Relaxed crystal structures

NiTeO4 (P2/c), relaxed in r2SCAN+U:
{"group": "P2/c", "cell": {"a": 4.632, "b": 5.582, "c": 5.037, "beta": 92.61}, "sites": [["Ni", "2e", 0, 0.15, 0.25], ["Te", "2f", 0.5, 0.6668, 0.25], ["O", "4g", 0.24, 0.1186, 0.5922], ["O", "4g", 0.2788, 0.3951, 0.0684]]}

MgNi9O10 (P-1), relaxed in r2SCAN+U:
{"group": "P-1", "cell": {"a": 5.128, "b": 5.914, "c": 6.613, "alpha": 102.82, "beta": 97.43, "gamma": 106.8}, "sites": [["Mg", "1a", 0, 0, 0], ["Ni", "1c", 0, 0.5, 0], ["Ni", "2i", 0.2, 0.4001, 0.4003], ["Ni", "2i", 0.1996, 0.9, 0.4012], ["Ni", "2i", 0.4021, 0.3008, 0.8003], ["Ni", "2i", 0.4001, 0.7999, 0.7999], ["O", "2i", 0.1006, 0.4503, 0.7001], ["O", "2i", 0.1005, 0.9503, 0.7004], ["O", "2i", 0.2993, 0.3495, 0.1001], ["O", "2i", 0.299, 0.8502, 0.1003], ["O", "2i", 0.4997, 0.7497, 0.5004]]}
